Relaxed structures from a DFT study of these cases:
- a Ga dangling bond (backed by three N) with added F near the interface of SiO2 on the polar faces of Al0.25Ga0.75N
- a Ga dangling bond (backed by three N) near the interface of SiO2 on the polar faces of Al0.25Ga0.75N

They can include metastable forms and reference structures, such as a clean host or a free molecule. Learned potentials proposed many of the starting structures, and made any amorphous part.

A periodic cell (Al20FGa59H6N75O73Si33, net moment 1 μB), relaxed in r2SCAN:
267
Lattice="11.4786 0 0 -0.4415 11.4701 0 0.8757 -0.6175 24.9292" pbc="T T T"
N 8.537 7.114 0.422
N 2.312 8.828 0.437
N 4.598 11.044 0.509
N 5.416 7.921 0.611
N 9.432 4.144 0.675
N 6.253 4.904 0.741
N 3.313 5.717 0.72
N 0.183 6.432 0.702
N 7.252 1.96 0.782
N 1.057 3.387 0.847
N 10.782 9.541 0.818
N 7.801 10.309 0.839
N 1.891 0.409 0.852
N 10.397 1.133 0.904
N 4.15 2.688 0.942
Ga 6.769 0.147 1.166
Ga 10.31 7.69 1.217
Ga 7.237 8.427 1.153
Ga 4.115 9.29 1.206
Ga 3.754 0.839 1.303
Ga 11.176 4.689 1.342
Ga 8.051 5.383 1.253
Ga 1.938 7.026 1.273
Al 1.076 10.057 1.278
Ga 9.033 2.387 1.395
Ga 2.808 3.972 1.431
Al 5.036 6.189 1.385
Al 9.535 10.852 1.369
Al 0.614 1.652 1.454
Ga 5.922 3.18 1.493
N 6.758 0.184 3.114
N 7.232 8.363 3.051
N 8.058 5.421 3.242
N 10.305 7.708 3.2
N 4.128 9.235 3.204
N 1.112 9.98 3.196
N 3.736 0.854 3.278
N 0.634 1.635 3.318
N 8.994 2.397 3.337
N 11.188 4.683 3.287
N 5.034 6.252 3.29
N 1.993 7.013 3.259
N 9.458 10.784 3.274
N 5.918 3.218 3.405
N 2.825 4.002 3.362
Ga 7.62 10.248 3.381
Ga 1.966 0.324 3.88
Ga 10.33 1.116 3.926
Ga 7.219 1.874 3.936
Ga 4.134 2.651 3.946
Ga 1.049 3.43 3.948
Ga 9.41 4.197 3.928
Al 6.328 4.988 3.924
Al 3.294 5.759 3.916
Ga 0.19 6.474 3.877
Ga 8.543 7.202 3.86
Al 5.509 8.062 3.911
Al 2.412 8.762 3.877
Ga 10.795 9.485 3.857
Ga 4.622 11.032 3.913
F 6.337 9.79 4.723
N 1.93 0.339 5.828
N 6.33 4.951 5.827
N 3.224 5.739 5.82
N 8.514 7.251 5.834
N 2.417 8.732 5.812
N 10.798 9.504 5.809
N 10.33 1.112 5.861
N 7.19 1.807 5.887
N 4.113 2.647 5.89
N 0.996 3.441 5.88
N 9.444 4.201 5.878
N 0.185 6.449 5.856
N 5.395 7.94 5.864
N 4.564 11.034 5.92
Al 1.932 6.977 6.428
N 7.694 10.319 6.385
Ga 3.683 0.846 6.5
Ga 0.623 1.627 6.479
Ga 8.974 2.381 6.461
Ga 5.901 3.169 6.491
Ga 2.78 3.953 6.463
Al 11.184 4.692 6.459
Ga 8.08 5.455 6.518
Ga 4.995 6.199 6.541
Ga 10.298 7.739 6.463
Al 4.151 9.244 6.476
Ga 1.082 10.023 6.461
Ga 9.535 10.796 6.497
Al 6.719 0.103 6.566
Ga 7.152 8.442 6.591
N 11.183 4.663 8.346
N 1.93 6.957 8.334
N 0.645 1.576 8.426
N 8.971 2.376 8.385
N 2.807 3.912 8.403
N 10.274 7.767 8.416
N 4.18 9.228 8.399
N 1.072 10.089 8.433
N 9.467 10.771 8.442
N 6.731 0.127 8.458
N 3.657 0.889 8.46
N 5.865 3.222 8.453
N 8.037 5.438 8.48
N 5.051 6.225 8.539
N 7.128 8.444 8.552
Ga 0.12 6.459 8.95
Ga 2.382 8.753 8.938
Ga 10.311 1.115 9.005
Al 4.114 2.674 8.96
Ga 1.032 3.388 9.049
Ga 9.416 4.16 9.027
Ga 7.653 10.276 9.015
Al 1.949 0.367 9.068
Ga 7.204 1.919 9.064
Ga 3.265 5.674 9.056
Ga 8.524 7.222 9.147
Ga 10.794 9.521 9.107
Ga 4.536 11.042 9.069
Al 6.32 4.943 9.154
Al 5.409 7.99 9.194
N 4.087 2.729 10.798
N 10.301 1.123 10.908
N 9.433 4.099 10.941
N 0.152 6.486 10.876
N 2.359 8.683 10.877
N 7.695 10.289 10.942
N 1.986 0.389 11.02
N 7.257 1.921 11.011
N 0.992 3.306 10.996
N 3.196 5.717 11.045
N 6.317 4.929 11.119
N 8.547 7.236 11.086
N 10.832 9.574 11.103
N 4.525 11.022 11.056
Al 1.871 6.95 11.211
N 5.337 8.075 11.184
Ga 6.793 0.112 11.543
Ga 3.8 1.005 11.534
Ga 11.198 4.67 11.528
Al 0.551 1.54 11.588
Al 9.021 2.372 11.59
Ga 5.818 3.083 11.605
Ga 1.181 10.052 11.606
Ga 9.434 10.829 11.55
Ga 2.745 3.887 11.675
Ga 8.161 5.399 11.685
Ga 7.22 8.538 11.708
Al 3.939 9.333 11.685
Ga 4.971 6.21 11.822
Ga 10.34 7.735 11.772
O 5.064 1.97 13.05
O 2.659 9.764 13.123
O 11.72 0.956 13.208
H 2.787 3.769 13.194
O 6.955 -0.059 13.315
O 9.316 2.134 13.281
O 11.391 5.134 13.269
H 10.574 7.856 13.281
O 8.693 5.226 13.398
O 7.532 8.914 13.478
O 4.976 6.029 13.649
O 9.095 11.034 13.771
Si 10.301 1.079 13.987
Si 7.508 10.409 14.063
Si 10.088 5.229 14.2
O 3.256 7.705 14.618
Si 5.206 2.274 14.657
Si 3.002 9.291 14.689
O 6.385 3.416 14.767
O 4.403 10.045 14.902
Si 4.122 6.366 14.972
O 3.735 2.725 15.158
O 10.165 4.006 15.247
O 10.095 6.556 15.169
O 2.98 5.239 15.262
O 10.628 1.457 15.524
O 5.613 1.021 15.58
O 6.921 10.474 15.584
O 1.157 3.231 15.704
Si 2.688 3.751 15.835
O 1.898 9.578 15.832
O 7.744 5.607 15.887
Si 5.373 10.917 15.861
Si 11.07 2.953 16.035
Si 7.118 4.09 16.06
O 5.023 6.609 16.339
Si 8.945 6.681 16.28
O 8.644 8.281 16.518
O 10.926 9.674 16.642
O 8.131 3.029 16.744
O 5.912 4.29 17.131
Si 0.971 9.416 17.168
Si 9.479 9.409 17.347
O 4.862 10.565 17.346
O 2.983 3.779 17.403
O 10.619 3.069 17.599
O 8.622 10.763 17.628
Si 5.574 5.784 17.66
O 9.461 6.185 17.735
O 1.087 7.95 17.896
Si 9.058 2.983 18.085
O 1.427 10.553 18.251
O 6.907 6.301 18.477
O 4.382 5.649 18.732
Si 3.126 4.619 18.753
O 9.888 8.931 18.847
Si 5.359 -0.447 18.896
O 8.863 1.604 18.884
Si 8.414 5.797 18.912
Si 8.465 0.051 18.955
O 1.82 5.551 18.958
O 6.89 -0.065 19.147
O 4.477 0.906 19.103
O 8.563 4.185 19.071
Si 1.384 7.079 19.258
Si 1.681 -0.357 19.778
O 3.383 3.45 19.826
O 4.44 9.741 19.786
O 2.102 1.19 19.984
O 2.603 7.818 20.016
Si 3.586 1.869 20.079
O 11.566 6.911 20.233
Si 9.95 9.859 20.186
O 11.182 10.895 20.198
O 8.884 6.534 20.265
O 8.646 10.792 20.267
Si 3.266 9.115 20.717
O 2.137 10.27 20.823
Si 10.182 7.143 21.021
O 10.039 8.731 21.322
O 4.364 1.909 21.49
O 5.803 -0.247 22.038
O 3.656 8.673 22.239
O 10.121 6.44 22.507
Si 5.272 1.165 22.575
O 6.187 8.593 23.051
O 5.356 4.165 23.241
O 1.571 7.303 23.229
O 6.48 1.937 23.341
O 11.498 4.276 23.268
O 7.404 6.222 23.343
O 10.212 1.915 23.358
O 8.806 4.117 23.382
O 2.762 4.671 23.351
O 1.567 0.869 23.47
O 4.67 6.59 23.491
Si 2.712 8.373 23.547
Ga 5.99 10.317 23.452
Si 8.976 6.677 23.625
O 8.757 8.283 23.582
O 10.34 10.347 23.608
O 7.741 10.854 23.584
O 4.148 0.649 23.709
Ga 7.036 3.725 23.723
Ga 1.211 5.564 23.678
O 2.014 9.856 23.667
Si 10.234 3.458 23.789
Si 4.211 5.06 23.848
Si 6.148 7.209 23.77
Ga 11.301 0.594 23.853
Si 2.736 -0.06 24.019
Si 8.878 9.822 23.983
H 8.109 1.386 24.687
H 11.625 8.998 24.725
H 1.965 2.766 24.751
H 5.11 2.118 24.857

A periodic cell (Al20FGa59H6N75O73Si33, charge +1), relaxed in r2SCAN:
267
Lattice="11.4786 0 0 -0.4415 11.4701 0 0.8757 -0.6175 24.9292" pbc="T T T"
N 8.509 7.1 0.45
N 2.308 8.81 0.432
N 4.55 11.023 0.484
N 5.394 7.899 0.614
N 9.419 4.133 0.671
N 6.241 4.887 0.737
N 3.292 5.701 0.708
N 0.167 6.42 0.692
N 1.868 0.403 0.835
N 7.243 1.958 0.777
N 1.05 3.385 0.833
N 10.8 9.499 0.778
N 10.401 1.165 0.875
N 4.138 2.675 0.935
N 7.784 10.273 0.905
Ga 6.712 0.155 1.093
Ga 10.298 7.673 1.22
Ga 7.196 8.374 1.186
Ga 4.093 9.273 1.194
Ga 3.725 0.831 1.285
Ga 11.165 4.679 1.333
Ga 8.038 5.36 1.256
Ga 1.92 7.012 1.261
Al 1.076 10.044 1.26
Al 9.594 10.859 1.253
Al 0.611 1.657 1.446
Ga 9.024 2.379 1.394
Ga 2.796 3.96 1.42
Al 5.011 6.155 1.361
Ga 5.908 3.167 1.49
N 6.716 0.143 3.065
N 7.164 8.426 3.141
Ga 7.684 10.283 3.097
N 8.045 5.431 3.243
N 10.278 7.708 3.2
N 4.129 9.218 3.204
N 1.115 9.971 3.182
N 9.519 10.796 3.167
N 3.727 0.841 3.265
N 0.634 1.635 3.31
N 8.977 2.379 3.337
N 11.175 4.676 3.28
N 5.016 6.215 3.268
N 1.979 7.005 3.25
N 5.917 3.195 3.402
N 2.817 3.988 3.354
Ga 10.79 9.491 3.832
Ga 1.956 0.316 3.869
Ga 10.331 1.098 3.902
Ga 7.205 1.835 3.932
Ga 4.127 2.64 3.937
Ga 1.039 3.425 3.943
Ga 9.399 4.187 3.924
Al 6.326 4.964 3.917
Al 3.271 5.741 3.903
Ga 0.171 6.469 3.872
Ga 8.52 7.215 3.88
Al 5.448 7.986 3.851
Al 2.399 8.753 3.873
Ga 4.604 11.024 3.879
F 7.213 10.559 4.985
N 1.945 0.331 5.818
N 10.325 1.089 5.847
N 6.334 4.965 5.817
N 3.242 5.752 5.807
N 0.192 6.447 5.848
N 8.531 7.236 5.845
N 5.449 8.03 5.78
N 2.43 8.734 5.804
N 10.793 9.503 5.795
N 7.194 1.803 5.892
N 4.122 2.64 5.88
N 1.003 3.438 5.875
N 9.451 4.19 5.872
N 4.628 11.013 5.881
Al 1.937 6.98 6.424
N 7.675 10.274 6.423
Ga 3.702 0.834 6.484
Ga 0.63 1.621 6.475
Ga 8.982 2.375 6.463
Ga 5.905 3.179 6.49
Ga 2.79 3.952 6.459
Al 11.191 4.689 6.459
Ga 8.094 5.437 6.523
Ga 5.011 6.234 6.509
Ga 10.315 7.736 6.47
Al 4.163 9.259 6.462
Ga 1.085 10.019 6.46
Ga 9.573 10.795 6.542
Al 6.705 0.145 6.637
Ga 7.168 8.369 6.621
N 11.19 4.666 8.342
N 1.937 6.962 8.323
N 3.669 0.885 8.441
N 0.648 1.573 8.419
N 8.977 2.374 8.385
N 5.871 3.231 8.447
N 2.816 3.916 8.394
N 10.284 7.772 8.42
N 4.192 9.236 8.383
N 1.074 10.09 8.429
N 6.732 0.138 8.5
N 8.045 5.443 8.478
N 5.063 6.25 8.505
N 9.461 10.763 8.457
N 7.14 8.456 8.555
Ga 2.389 8.756 8.938
Ga 10.316 1.115 9.022
Al 4.121 2.675 8.956
Ga 1.038 3.389 9.048
Ga 9.426 4.16 9.033
Ga 3.275 5.683 9.044
Ga 0.131 6.46 8.956
Al 1.958 0.369 9.069
Ga 7.211 1.938 9.088
Al 6.324 4.955 9.148
Ga 10.802 9.523 9.133
Ga 7.656 10.287 9.07
Ga 4.534 11.045 9.096
Ga 8.541 7.223 9.161
Al 5.412 8.002 9.204
N 4.093 2.73 10.791
N 10.305 1.125 10.917
N 9.439 4.104 10.942
N 0.162 6.49 10.88
N 2.369 8.689 10.874
N 1.997 0.394 11.018
N 7.262 1.932 11.027
N 0.997 3.309 10.992
N 3.207 5.723 11.027
N 7.702 10.295 10.973
N 6.319 4.939 11.108
N 8.553 7.241 11.093
N 10.842 9.579 11.12
N 4.528 11.027 11.07
Al 1.882 6.956 11.216
N 5.343 8.082 11.183
Ga 11.204 4.673 11.535
Ga 6.795 0.123 11.564
Ga 3.807 1.016 11.559
Al 0.559 1.542 11.594
Al 9.03 2.379 11.603
Ga 5.817 3.094 11.611
Ga 1.193 10.059 11.625
Ga 9.446 10.835 11.593
Ga 2.752 3.894 11.666
Ga 8.164 5.402 11.688
Ga 7.225 8.538 11.729
Al 3.942 9.338 11.698
Ga 4.975 6.214 11.824
Ga 10.35 7.737 11.787
O 5.051 1.969 13.048
O 2.646 9.771 13.125
O 11.726 0.946 13.209
H 2.799 3.784 13.184
O 6.958 -0.049 13.331
O 9.328 2.135 13.289
O 11.384 5.136 13.274
H 10.576 7.853 13.296
O 8.687 5.221 13.4
O 7.529 8.916 13.495
O 4.977 6.027 13.645
O 9.098 11.034 13.768
Si 10.311 1.08 13.998
Si 7.507 10.412 14.079
Si 10.08 5.227 14.208
O 3.257 7.706 14.594
Si 5.193 2.276 14.662
Si 2.997 9.29 14.693
O 6.375 3.414 14.767
O 4.399 10.046 14.892
Si 4.119 6.368 14.969
O 3.721 2.73 15.154
O 10.154 4.001 15.249
O 10.086 6.554 15.175
O 2.973 5.244 15.253
O 10.634 1.454 15.533
O 5.598 1.021 15.579
O 6.915 10.479 15.596
O 1.147 3.239 15.705
Si 2.678 3.759 15.836
O 1.901 9.567 15.844
O 7.736 5.607 15.89
Si 5.363 10.918 15.862
Si 11.064 2.956 16.044
Si 7.107 4.09 16.063
O 5.015 6.615 16.336
Si 8.937 6.679 16.288
O 8.639 8.28 16.527
O 8.118 3.03 16.749
O 10.925 9.664 16.651
O 5.897 4.295 17.129
Si 0.969 9.408 17.179
O 4.844 10.562 17.342
O 2.972 3.793 17.402
Si 9.478 9.404 17.358
O 10.608 3.072 17.606
O 8.628 10.762 17.636
Si 5.564 5.789 17.66
O 9.452 6.185 17.745
O 1.083 7.944 17.91
Si 9.046 2.985 18.09
O 1.419 10.546 18.266
O 6.897 6.302 18.482
O 4.369 5.659 18.73
Si 3.118 4.625 18.756
Si 5.353 -0.45 18.891
O 8.852 1.606 18.889
Si 8.403 5.797 18.92
O 9.885 8.928 18.861
Si 8.461 0.051 18.956
O 1.808 5.548 18.983
O 6.886 -0.075 19.14
O 4.473 0.902 19.107
O 8.551 4.185 19.08
Si 1.375 7.077 19.274
Si 1.677 -0.359 19.789
O 3.382 3.45 19.822
O 4.439 9.736 19.784
O 2.095 1.19 19.989
O 2.594 7.816 20.035
Si 3.58 1.87 20.074
Si 9.941 9.86 20.197
O 11.182 10.885 20.228
O 8.874 6.53 20.279
O 11.557 6.924 20.255
O 8.641 10.799 20.275
Si 3.265 9.117 20.715
O 2.143 10.276 20.836
Si 10.168 7.149 21.033
O 10.011 8.737 21.346
O 4.357 1.913 21.489
O 5.812 -0.241 22.021
O 3.667 8.681 22.242
O 10.113 6.445 22.527
Si 5.266 1.164 22.565
O 6.192 8.572 23.042
O 5.347 4.162 23.233
O 1.574 7.29 23.219
O 6.47 1.932 23.346
O 10.172 1.913 23.338
O 11.49 4.26 23.264
O 2.746 4.655 23.339
O 7.386 6.204 23.348
O 1.552 0.844 23.426
O 8.798 4.138 23.39
Ga 5.935 10.287 23.427
O 4.65 6.583 23.49
Si 2.714 8.36 23.535
Si 8.958 6.648 23.638
O 8.733 8.26 23.623
O 4.14 0.63 23.695
Ga 7.025 3.72 23.711
Ga 1.198 5.554 23.661
O 2.003 9.836 23.668
O 10.305 10.344 23.732
O 7.69 10.822 23.681
Ga 11.289 0.617 23.831
Si 10.219 3.454 23.781
Si 4.192 5.047 23.833
Si 6.131 7.191 23.763
Si 2.722 -0.073 23.995
Si 8.84 9.789 24.031
H 8.105 1.404 24.683
H 1.959 2.77 24.737
H 11.68 8.907 24.683
H 5.105 2.109 24.85

A periodic cell (Al20FGa59H6N75O73Si33, charge +1), relaxed in r2SCAN:
267
Lattice="11.4786 0 0 -0.4415 11.4701 0 0.8757 -0.6175 24.9292" pbc="T T T"
N 2.261 8.809 0.412
N 8.459 7.153 0.492
N 4.586 11.04 0.564
N 9.364 4.127 0.684
N 6.214 4.876 0.742
N 3.267 5.708 0.705
N 0.121 6.421 0.684
N 5.39 7.916 0.673
N 1.817 0.391 0.824
N 1.002 3.379 0.827
N 10.703 9.533 0.821
N 10.334 1.118 0.919
N 7.18 1.863 0.899
N 4.108 2.723 0.891
N 7.73 10.315 0.859
Ga 3.698 0.873 1.161
Ga 8 5.386 1.247
Ga 1.882 7.007 1.239
Ga 10.256 7.683 1.218
Ga 4.048 9.274 1.181
Al 1.006 10.032 1.218
Ga 11.118 4.677 1.319
Ga 7.185 8.495 1.304
Ga 6.726 0.049 1.391
Al 0.553 1.644 1.422
Ga 8.973 2.365 1.406
Ga 2.753 3.971 1.398
Al 4.992 6.16 1.364
Al 9.448 10.836 1.416
Ga 5.879 3.157 1.494
N 3.648 0.927 3.129
N 1.072 9.941 3.136
N 8.017 5.431 3.242
N 1.938 6.976 3.225
N 10.251 7.695 3.203
N 4.055 9.204 3.2
N 0.594 1.636 3.3
N 2.782 3.997 3.339
N 11.144 4.66 3.273
N 4.987 6.212 3.271
N 7.136 8.476 3.264
N 9.419 10.78 3.297
N 6.659 0.047 3.387
N 8.94 2.37 3.364
N 5.89 3.194 3.416
Ga 1.918 0.3 3.715
Ga 10.763 9.475 3.829
Ga 4.352 11.042 3.819
Ga 10.309 1.099 3.909
Ga 4.091 2.659 3.894
Ga 1.019 3.424 3.916
Ga 9.369 4.188 3.912
Al 6.302 4.971 3.915
Al 3.243 5.742 3.888
Ga 0.14 6.453 3.859
Ga 8.493 7.207 3.888
Al 5.394 7.989 3.861
Al 2.333 8.71 3.861
Ga 7.639 10.26 3.93
Ga 7.169 1.845 3.974
N 2.182 0.057 5.638
N 3.291 11.035 5.63
N 6.336 4.981 5.818
N 3.24 5.742 5.798
N 0.169 6.402 5.843
N 8.518 7.234 5.847
N 5.381 8.047 5.774
N 2.345 8.581 5.784
N 10.815 9.453 5.784
N 10.403 1.085 5.862
N 7.231 1.832 5.925
N 4.146 2.728 5.857
N 1.03 3.431 5.866
N 9.453 4.2 5.868
N 7.808 10.285 5.886
F 5.366 10.599 6.127
Al 1.907 6.908 6.428
Al 4.016 9.293 6.407
Ga 0.612 1.688 6.514
Ga 9.038 2.408 6.463
Ga 5.942 3.214 6.508
Ga 2.802 3.999 6.467
Al 11.186 4.68 6.455
Ga 8.089 5.462 6.519
Ga 5.01 6.27 6.492
Ga 10.302 7.706 6.456
Ga 7.173 8.511 6.489
Ga 1.075 9.885 6.45
Ga 9.565 10.733 6.466
Al 7.138 0.114 6.616
Ga 3.706 1.094 6.635
N 11.217 4.652 8.341
N 1.946 6.947 8.333
N 4.182 9.264 8.336
N 6.844 0.13 8.447
N 0.709 1.564 8.415
N 9.025 2.377 8.382
N 2.844 3.923 8.402
N 10.306 7.767 8.409
N 1.105 10.091 8.408
N 9.5 10.76 8.403
N 3.715 0.932 8.505
N 5.9 3.237 8.461
N 8.066 5.442 8.474
N 5.08 6.258 8.497
N 7.157 8.492 8.463
Ga 2.407 8.748 8.931
Ga 10.346 1.089 9.003
Al 4.16 2.726 9.015
Ga 9.45 4.168 9.034
Ga 0.141 6.456 8.959
Ga 4.617 11.042 9.042
Al 1.996 0.349 9.086
Ga 7.255 1.941 9.078
Ga 1.072 3.399 9.066
Al 6.348 4.972 9.148
Ga 3.299 5.698 9.053
Ga 8.54 7.243 9.11
Al 5.437 8.028 9.134
Ga 10.826 9.524 9.108
Ga 7.729 10.26 9.052
N 4.121 2.754 10.832
N 10.342 1.12 10.897
N 9.466 4.104 10.94
N 0.181 6.488 10.881
N 2.394 8.688 10.864
N 2.035 0.391 11.02
N 7.291 1.932 11.016
N 1.024 3.305 11
N 3.228 5.727 11.035
N 7.745 10.292 10.955
N 4.572 11.035 11.022
N 6.347 4.944 11.106
N 8.566 7.249 11.05
N 5.371 8.091 11.137
N 10.874 9.579 11.102
Al 1.901 6.958 11.216
Ga 6.837 0.117 11.543
Ga 11.226 4.673 11.542
Ga 3.852 1.017 11.558
Al 0.59 1.534 11.593
Al 9.064 2.375 11.587
Ga 5.858 3.101 11.63
Ga 1.224 10.053 11.629
Ga 9.482 10.831 11.591
Ga 2.772 3.908 11.695
Ga 8.192 5.415 11.672
Ga 7.246 8.538 11.703
Al 3.977 9.343 11.663
Ga 5.003 6.228 11.81
Ga 10.359 7.739 11.764
O 5.083 1.949 13.051
O 2.677 9.776 13.111
O 11.744 0.916 13.197
H 2.792 3.793 13.21
O 6.972 -0.069 13.31
O 9.356 2.119 13.27
O 11.421 5.138 13.277
H 10.553 7.852 13.278
O 8.726 5.248 13.381
O 7.541 8.902 13.473
O 5.009 6.026 13.629
O 9.113 11.021 13.754
Si 10.332 1.063 13.99
Si 7.518 10.395 14.065
Si 10.111 5.23 14.205
O 3.287 7.699 14.567
Si 5.217 2.263 14.666
Si 3.013 9.28 14.684
O 6.398 3.403 14.758
O 4.404 10.046 14.904
Si 4.15 6.363 14.956
O 3.744 2.719 15.152
O 10.169 3.984 15.224
O 3.008 5.235 15.242
O 10.12 6.544 15.187
O 10.659 1.445 15.52
O 5.627 1.011 15.584
O 6.928 10.462 15.58
O 1.167 3.239 15.687
Si 2.7 3.754 15.83
O 1.901 9.528 15.827
O 7.766 5.59 15.88
Si 5.381 10.907 15.87
Si 11.084 2.95 16.03
Si 7.129 4.078 16.058
O 5.043 6.61 16.324
Si 8.96 6.665 16.292
O 8.648 8.263 16.517
O 10.93 9.65 16.645
O 8.136 3.012 16.74
O 5.914 4.287 17.116
Si 0.972 9.378 17.171
O 2.979 3.789 17.397
Si 9.483 9.388 17.355
O 4.876 10.553 17.353
O 10.626 3.067 17.589
O 8.627 10.743 17.629
Si 5.584 5.781 17.652
O 9.469 6.174 17.75
O 1.067 7.914 17.907
Si 9.066 2.968 18.082
O 1.443 10.516 18.246
O 6.917 6.286 18.476
O 4.384 5.653 18.716
Si 3.135 4.615 18.755
Si 5.374 -0.465 18.907
O 8.881 1.587 18.876
Si 8.421 5.78 18.925
O 9.885 8.904 18.854
Si 8.479 0.035 18.959
O 1.825 5.535 18.992
O 4.49 0.885 19.122
O 8.567 4.166 19.07
O 6.904 -0.077 19.157
Si 1.368 7.058 19.28
Si 1.688 -0.37 19.762
O 3.415 3.437 19.813
O 4.457 9.715 19.788
O 2.087 1.189 19.935
O 2.579 7.828 20.021
Si 3.575 1.853 20.07
Si 9.955 9.833 20.192
O 11.198 10.856 20.197
O 8.886 6.497 20.293
O 11.56 6.879 20.272
O 8.661 10.78 20.27
Si 3.267 9.115 20.714
O 2.169 10.3 20.822
Si 10.173 7.119 21.06
O 10.033 8.711 21.336
O 4.295 1.872 21.515
O 5.766 -0.275 22.064
O 3.634 8.66 22.239
Si 5.219 1.133 22.585
O 10.091 6.446 22.57
O 6.139 8.614 23.136
O 5.326 4.157 23.226
O 1.534 7.276 23.203
O 11.457 4.233 23.283
O 2.728 4.674 23.337
O 1.505 0.856 23.448
O 6.415 1.908 23.37
O 10.142 1.886 23.38
O 8.755 4.09 23.375
O 7.378 6.23 23.387
O 4.661 6.586 23.515
Si 2.668 8.351 23.52
Ga 6.002 10.35 23.498
O 8.181 -0.572 23.559
O 8.709 8.309 23.589
O 10.307 10.323 23.644
O 4.1 0.598 23.731
Ga 6.997 3.695 23.711
Ga 1.159 5.544 23.653
Si 8.934 6.721 23.675
O 1.942 9.822 23.653
Si 10.175 3.432 23.789
Si 4.181 5.056 23.829
Si 6.129 7.215 23.818
Ga 11.242 0.574 23.858
Si 2.66 -0.09 23.99
Si 8.826 9.841 24.007
H 1.909 2.76 24.729
H 11.506 9.005 24.729
H 8.018 1.196 24.801
H 5.109 2.212 24.814
